Relaxed structures from a DFT study of the Σ11 (332)[1-10] symmetric tilt grain boundary in CsCl-type IrAl

They can include metastable forms and reference structures, such as a clean host or a free molecule. Learned potentials proposed many of the starting structures, and made any amorphous part.

One form of the boundary (42 Al and 42 Ir atoms), relaxed in r2SCAN:
84
Lattice="4.2336 0 0 0 9.9287 0 0 0 28.0131" pbc="T T T"
Ir 0 2.482 0.481
Al 0 7.446 0.481
Ir 2.117 6.085 1.074
Al 2.117 1.129 1.158
Al 0 4.747 1.718
Ir 0 9.719 1.788
Ir 2.117 3.386 2.356
Al 2.117 8.356 2.418
Ir 0 7.006 2.968
Al 0 2.042 3.077
Al 2.117 5.666 3.614
Ir 2.117 0.67 3.695
Ir 0 4.331 4.212
Al 0 9.217 4.434
Al 2.117 2.973 4.906
Ir 2.117 7.858 4.881
Ir 0 1.575 5.544
Ir 2.117 5.296 6.082
Al 0 6.798 6.126
Al 2.117 0.162 6.337
Al 0 3.933 6.761
Ir 2.117 2.625 7.359
Ir 2.117 7.589 7.61
Al 0 8.898 8.208
Al 2.117 5.126 8.632
Al 0 1.834 8.843
Ir 2.117 0.332 8.887
Ir 0 6.54 9.425
Ir 2.117 2.894 10.088
Al 2.117 7.937 10.063
Al 0 4.252 10.535
Ir 0 9.296 10.757
Ir 2.117 5.634 11.274
Al 2.117 0.702 11.355
Al 0 7.006 11.892
Ir 0 2.042 12.001
Al 2.117 3.392 12.552
Ir 2.117 8.35 12.613
Ir 0 4.755 13.181
Al 0 9.712 13.251
Al 2.117 6.093 13.811
Ir 2.117 1.121 13.895
Al 0 2.482 14.488
Ir 0 7.446 14.488
Ir 2.117 3.844 15.08
Al 2.117 8.8 15.164
Al 0 5.181 15.724
Ir 0 0.21 15.794
Al 2.117 1.572 16.424
Ir 2.117 6.543 16.362
Ir 0 2.922 16.975
Al 0 7.887 17.083
Al 2.117 4.263 17.621
Ir 2.117 9.259 17.702
Ir 0 5.597 18.219
Al 0 0.712 18.441
Ir 2.117 2.071 18.888
Al 2.117 6.956 18.913
Ir 0 8.353 19.551
Al 0 3.131 20.132
Ir 2.117 4.632 20.089
Al 2.117 9.767 20.343
Al 0 5.995 20.768
Ir 2.117 7.304 21.365
Ir 2.117 2.339 21.617
Al 0 1.031 22.214
Al 2.117 4.802 22.639
Al 0 8.095 22.85
Ir 2.117 9.597 22.893
Ir 0 3.389 23.432
Al 2.117 1.991 24.07
Ir 2.117 7.035 24.095
Al 0 5.676 24.542
Ir 0 0.633 24.763
Ir 2.117 4.294 25.281
Al 2.117 9.227 25.361
Al 0 2.922 25.899
Ir 0 7.887 26.007
Ir 2.117 1.578 26.62
Al 2.117 6.536 26.558
Ir 0 5.174 27.188
Al 0 0.217 27.258
Al 2.117 3.836 27.818
Ir 2.117 8.808 27.902

One form of the boundary (40 Al and 40 Ir atoms), relaxed in r2SCAN:
80
Lattice="4.2336 0 0 0 9.9287 0 0 0 26.4481" pbc="T T T"
Ir 3.175 5.553 0.048
Al 3.175 0.601 0.063
Al 1.058 4.196 0.68
Ir 1.058 9.16 0.657
Ir 3.175 2.876 1.331
Al 3.175 7.824 1.35
Al 1.058 1.498 1.944
Ir 1.058 6.449 1.913
Ir 3.175 0.167 2.54
Al 3.175 5.121 2.681
Ir 1.058 3.747 3.238
Al 1.058 8.724 3.205
Ir 3.175 7.418 3.822
Al 3.175 2.382 4.002
Ir 1.058 1 4.401
Al 1.058 6.04 4.386
Ir 3.175 4.752 5.226
Ir 1.058 8.202 5.688
Al 3.175 9.631 5.653
Al 1.058 3.203 5.767
Al 1.058 5.75 6.904
Ir 1.058 0.836 7.05
Al 3.175 2.173 7.516
Ir 3.175 7.14 7.479
Al 1.058 8.478 8.171
Ir 1.058 3.498 8.261
Al 3.175 4.851 8.633
Ir 3.175 9.819 8.87
Ir 1.058 6.184 9.434
Al 1.058 1.233 9.498
Al 3.175 7.535 10.006
Ir 3.175 2.599 10.131
Al 1.058 3.942 10.743
Ir 1.058 8.87 10.743
Al 3.175 0.316 11.342
Ir 3.175 5.298 11.344
Ir 1.058 1.662 12.018
Al 1.058 6.63 11.995
Al 3.175 3.029 12.62
Ir 3.175 7.982 12.628
Ir 1.058 4.375 13.272
Al 1.058 9.328 13.287
Ir 3.175 0.769 13.881
Al 3.175 5.732 13.904
Al 1.058 2.104 14.574
Ir 1.058 7.053 14.556
Ir 3.175 3.479 15.137
Al 3.175 8.431 15.168
Ir 1.058 9.761 15.764
Al 1.058 4.808 15.905
Al 3.175 1.205 16.429
Ir 3.175 6.181 16.462
Ir 1.058 2.511 17.046
Al 1.058 7.547 17.226
Al 3.175 3.889 17.61
Ir 3.175 8.929 17.625
Ir 1.058 5.177 18.45
Al 1.058 0.298 18.877
Ir 3.175 1.726 18.912
Al 3.175 6.726 18.991
Al 3.175 4.179 20.129
Ir 3.175 9.093 20.274
Ir 1.058 2.789 20.703
Al 1.058 7.755 20.74
Al 3.175 1.45 21.395
Ir 3.175 6.43 21.485
Al 1.058 5.077 21.857
Ir 1.058 0.11 22.094
Ir 3.175 3.745 22.658
Al 3.175 8.696 22.722
Al 1.058 2.394 23.23
Ir 1.058 7.33 23.355
Ir 3.175 1.058 23.967
Al 3.175 5.987 23.967
Ir 1.058 4.63 24.568
Al 1.058 9.613 24.566
Al 3.175 3.299 25.219
Ir 3.175 8.266 25.242
Al 1.058 6.9 25.844
Ir 1.058 1.947 25.852

One form of the boundary (80 Al and 80 Ir atoms), relaxed in r2SCAN:
160
Lattice="8.4672 0 0 4.2336 9.9287 0 0 0 26.5848" pbc="T T T"
Ir 3.174 0.769 0.016
Ir 7.412 0.769 0.018
Ir 5.298 4.379 0.621
Ir 9.523 4.369 0.598
Al 5.293 9.327 0.617
Al 9.529 9.328 0.623
Al 3.178 3.034 1.259
Al 7.408 3.032 1.275
Ir 7.409 7.985 1.276
Ir 11.648 7.987 1.264
Ir 1.06 1.658 1.874
Ir 5.292 1.668 1.887
Al 5.294 6.628 1.915
Al 9.528 6.635 1.892
Ir 3.18 5.3 2.508
Al 3.182 0.323 2.555
Al 7.408 0.314 2.569
Ir 7.41 5.296 2.552
Al 9.527 3.942 3.116
Al 5.293 3.951 3.165
Ir 5.296 8.866 3.163
Ir 9.53 8.875 3.162
Ir 3.182 2.616 3.747
Ir 7.406 2.597 3.76
Al 7.414 7.515 3.937
Al 11.653 7.533 3.883
Al 1.055 1.214 4.398
Al 5.299 1.241 4.41
Ir 9.549 6.177 4.401
Ir 5.312 6.176 4.486
Ir 7.418 9.812 4.998
Ir 11.643 9.808 5.044
Al 3.129 4.879 5.282
Al 7.461 4.949 5.408
Ir 9.537 3.475 5.554
Ir 5.302 3.53 5.662
Al 5.363 8.447 5.755
Al 9.432 8.401 5.769
Al 3.174 2.182 6.346
Al 7.414 2.161 6.349
Ir 3.159 7.202 6.418
Ir 1.079 0.837 6.859
Ir 5.275 0.842 6.856
Al 5.096 5.718 7.017
Ir 9.384 5.694 7.096
Al 7.451 7.042 7.692
Al 9.478 3.287 8.104
Al 5.318 3.168 8.176
Ir 5.29 8.23 8.247
Ir 9.579 8.339 8.266
Al 7.406 9.818 8.342
Al 11.672 9.772 8.255
Ir 3.204 4.7 8.75
Ir 7.336 4.662 8.854
Ir 1.056 1.005 9.547
Al 9.544 6.047 9.494
Ir 5.291 0.992 9.557
Al 5.281 6.035 9.563
Al 3.169 2.392 9.963
Al 7.406 2.352 9.978
Ir 3.183 7.404 10.132
Ir 7.41 7.425 10.174
Ir 5.28 3.74 10.733
Ir 9.522 3.738 10.722
Al 5.284 8.739 10.756
Al 9.538 8.725 10.766
Al 3.171 5.115 11.277
Al 7.406 5.112 11.319
Ir 3.175 0.156 11.428
Ir 7.408 0.162 11.427
Al 1.061 1.496 12.013
Al 5.286 1.499 12.02
Ir 9.517 6.447 12.021
Ir 5.301 6.456 12.046
Ir 3.174 2.868 12.635
Ir 7.402 2.867 12.641
Al 11.643 7.818 12.606
Al 7.408 7.83 12.66
Al 5.287 4.194 13.287
Al 9.525 4.192 13.269
Ir 5.288 9.159 13.311
Ir 9.527 9.159 13.308
Al 3.172 0.601 13.915
Al 7.408 0.602 13.91
Ir 7.403 5.55 13.914
Ir 3.178 5.56 13.89
Ir 1.053 1.942 14.556
Ir 5.292 1.943 14.569
Al 5.292 6.897 14.568
Al 9.523 6.895 14.551
Al 3.173 3.293 15.184
Al 7.407 3.301 15.207
Ir 7.409 8.261 15.18
Ir 11.64 8.27 15.166
Ir 5.291 4.633 15.844
Ir 9.52 4.629 15.8
Al 9.519 9.606 15.848
Al 5.293 9.615 15.861
Al 3.174 5.987 16.408
Ir 3.171 1.053 16.455
Ir 7.404 1.062 16.455
Al 7.408 5.978 16.458
Ir 9.518 7.312 17.039
Ir 5.295 7.332 17.052
Al 1.048 2.395 17.176
Al 5.287 2.413 17.229
Ir 3.152 3.752 17.693
Al 7.402 8.688 17.702
Al 11.645 8.715 17.691
Ir 7.389 3.753 17.778
Ir 1.058 0.12 18.337
Ir 5.283 0.116 18.291
Al 9.572 5.049 18.575
Al 5.24 4.98 18.701
Ir 3.164 6.453 18.846
Al 7.338 1.482 19.047
Ir 7.399 6.399 18.955
Al 3.268 1.527 19.061
Al 9.527 7.747 19.639
Al 5.287 7.767 19.641
Ir 9.542 2.727 19.711
Ir 7.426 9.086 20.148
Ir 11.622 9.092 20.151
Al 7.605 4.211 20.309
Ir 3.317 4.235 20.388
Al 5.25 2.886 20.984
Al 3.223 6.641 21.397
Al 1.028 0.156 21.547
Ir 7.411 1.699 21.54
Al 7.383 6.76 21.469
Al 5.295 0.11 21.635
Ir 3.122 1.59 21.559
Ir 9.497 5.229 22.042
Ir 5.365 5.266 22.147
Al 3.157 3.881 22.787
Ir 7.41 8.936 22.849
Ir 11.645 8.923 22.839
Al 7.42 3.893 22.855
Al 9.532 7.536 23.255
Al 5.295 7.576 23.271
Ir 9.517 2.525 23.425
Ir 5.29 2.504 23.466
Al 7.417 1.19 24.048
Ir 3.179 6.19 24.015
Ir 7.421 6.188 24.025
Al 3.163 1.203 24.058
Al 5.294 4.817 24.611
Al 9.53 4.814 24.57
Ir 5.292 9.767 24.72
Ir 9.526 9.773 24.721
Ir 3.184 3.481 25.314
Ir 7.4 3.473 25.338
Al 7.415 8.43 25.312
Al 11.64 8.432 25.306
Al 1.058 2.11 25.898
Ir 5.299 7.062 25.933
Ir 9.526 7.061 25.928
Al 5.293 2.098 25.953
Al 3.175 5.737 26.561
Al 7.414 5.735 26.579

One form of the boundary (40 Al and 40 Ir atoms), relaxed in r2SCAN:
80
Lattice="4.2336 0 0 0 9.9287 0 0 0 26.2499" pbc="T T T"
Al 3.175 2.944 0.242
Ir 3.175 7.908 0.205
Ir 1.058 1.572 0.777
Al 1.058 6.534 0.844
Al 3.175 0.236 1.506
Ir 3.175 5.213 1.504
Al 1.058 3.845 2.12
Ir 1.058 8.792 2.07
Ir 3.175 2.51 2.704
Al 3.175 7.464 2.837
Al 1.058 1.138 3.236
Ir 1.058 6.07 3.385
Ir 3.175 9.814 4.053
Al 3.175 4.624 4.325
Ir 1.058 3.238 4.587
Al 1.058 8.335 4.563
Ir 3.175 7.066 5.323
Al 1.058 0.782 5.749
Al 1.058 5.746 5.867
Ir 3.175 2.102 6.292
Ir 1.058 8.202 7.028
Al 1.058 3.371 7.053
Al 3.175 9.588 7.291
Ir 3.175 4.85 7.563
Ir 1.058 1.106 8.23
Al 1.058 6.102 8.379
Al 3.175 2.499 8.779
Ir 3.175 7.474 8.912
Ir 1.058 3.828 9.546
Al 1.058 8.809 9.495
Ir 3.175 0.249 10.112
Al 3.175 5.2 10.109
Al 1.058 1.57 10.772
Ir 1.058 6.536 10.839
Ir 3.175 2.943 11.41
Al 3.175 7.909 11.373
Ir 1.058 9.254 12.043
Al 1.058 4.283 12.097
Al 3.175 0.681 12.643
Ir 3.175 5.639 12.698
Ir 1.058 2.021 13.33
Al 1.058 6.984 13.367
Ir 3.175 8.357 13.902
Al 3.175 3.394 13.968
Ir 1.058 4.715 14.629
Al 1.058 9.693 14.631
Ir 3.175 1.137 15.195
Al 3.175 6.084 15.245
Ir 1.058 7.419 15.829
Al 1.058 2.465 15.962
Al 3.175 8.791 16.361
Ir 3.175 3.858 16.51
Ir 1.058 0.115 17.178
Al 1.058 5.305 17.45
Al 3.175 1.594 17.688
Ir 3.175 6.691 17.712
Ir 1.058 2.863 18.448
Al 3.175 9.147 18.874
Al 3.175 4.182 18.992
Ir 1.058 7.827 19.417
Ir 3.175 1.727 20.153
Al 3.175 6.558 20.178
Al 1.058 0.34 20.415
Ir 1.058 5.079 20.688
Ir 3.175 8.823 21.355
Al 3.175 3.826 21.504
Al 1.058 7.429 21.904
Ir 1.058 2.454 22.037
Al 3.175 1.119 22.62
Ir 3.175 6.101 22.671
Al 1.058 4.728 23.234
Ir 1.058 9.68 23.237
Al 3.175 8.359 23.897
Ir 3.175 3.393 23.964
Al 1.058 2.02 24.498
Ir 1.058 6.985 24.535
Ir 3.175 0.675 25.168
Al 3.175 5.646 25.222
Ir 1.058 4.29 25.823
Al 1.058 9.247 25.768

The cleaved cell (42 Al and 42 Ir atoms), relaxed in r2SCAN:
84
Lattice="4.2336 0 0 0 9.9287 0 0 0 41.0131" pbc="T T F"
Ir 2.119 7.53 6.792
Al 0.002 8.875 7.122
Al 2.119 5.202 7.775
Ir 2.119 0.278 7.931
Al 0.002 1.69 8.264
Ir 0.002 6.542 8.44
Ir 2.119 2.947 9.044
Al 2.119 7.943 9.116
Al 0.002 4.269 9.489
Ir 0.002 9.313 9.775
Al 2.119 0.712 10.348
Ir 2.119 5.645 10.337
Al 0.002 6.999 10.912
Ir 0.002 2.047 10.997
Al 2.119 3.392 11.533
Ir 2.119 8.363 11.64
Ir 0.002 4.745 12.204
Al 0.002 9.721 12.267
Al 2.119 6.096 12.843
Ir 2.119 1.13 12.9
Al 0.002 2.488 13.507
Ir 0.002 7.453 13.507
Ir 2.119 3.843 14.092
Al 2.119 8.809 14.184
Al 0.002 5.183 14.738
Ir 0.002 0.215 14.809
Al 2.119 1.577 15.436
Ir 2.119 6.55 15.378
Ir 0.002 2.928 15.987
Al 0.002 7.892 16.103
Al 2.119 4.268 16.631
Ir 2.119 9.265 16.719
Ir 0.002 5.605 17.23
Al 0.002 0.719 17.462
Ir 2.119 2.077 17.897
Al 2.119 6.959 17.93
Ir 0.002 8.36 18.57
Ir 2.119 4.63 19.098
Al 0.002 3.126 19.171
Al 2.119 9.773 19.361
Al 0.002 5.993 19.782
Ir 2.119 7.305 20.378
Ir 2.119 2.34 20.635
Al 0.002 1.028 21.231
Al 2.119 4.808 21.652
Al 0.002 8.09 21.842
Ir 2.119 9.594 21.915
Ir 0.002 3.396 22.443
Al 2.119 1.994 23.083
Ir 2.119 7.041 23.116
Al 0.002 5.683 23.551
Ir 0.002 0.64 23.783
Ir 2.119 4.301 24.294
Al 2.119 9.232 24.382
Al 0.002 2.928 24.91
Ir 0.002 7.892 25.027
Ir 2.119 1.585 25.635
Al 2.119 6.542 25.577
Ir 0.002 5.18 26.204
Al 0.002 0.218 26.275
Al 2.119 3.845 26.829
Ir 2.119 8.808 26.921
Ir 0.002 2.488 27.507
Al 0.002 7.452 27.507
Ir 2.119 6.094 28.113
Al 2.119 1.132 28.17
Al 0.002 4.757 28.747
Ir 0.002 9.709 28.809
Ir 2.119 3.399 29.374
Al 2.119 8.356 29.48
Ir 0.002 7.011 30.016
Al 0.002 2.035 30.101
Ir 2.119 0.68 30.676
Al 2.119 5.676 30.665
Ir 0.002 4.349 31.238
Al 0.002 9.233 31.524
Al 2.119 2.978 31.897
Ir 2.119 7.912 31.969
Ir 0.002 1.578 32.573
Al 0.002 6.654 32.749
Ir 2.119 5.243 33.082
Al 2.119 0.237 33.238
Al 0.002 3.911 33.891
Ir 2.119 2.566 34.221
